Relaxed crystal structures

GaAl7O12 (R-3), relaxed in HSE06:
{"group": "R-3", "cell": {"a": 9.563, "c": 13.041}, "sites": [["Ga", "6c", 0, 0, 0.1436], ["Al", "6c", 0, 0, 0.3511], ["Al", "18f", 0.0017, 0.5011, 0.1476], ["Al", "18f", 0.0025, 0.5006, 0.3512], ["O", "18f", 0.0005, 0.3471, 0.7513], ["O", "18f", 0.0026, 0.1565, 0.2523], ["O", "18f", 0.0139, 0.1791, 0.5832], ["O", "18f", 0.014, 0.8276, 0.0815]]}
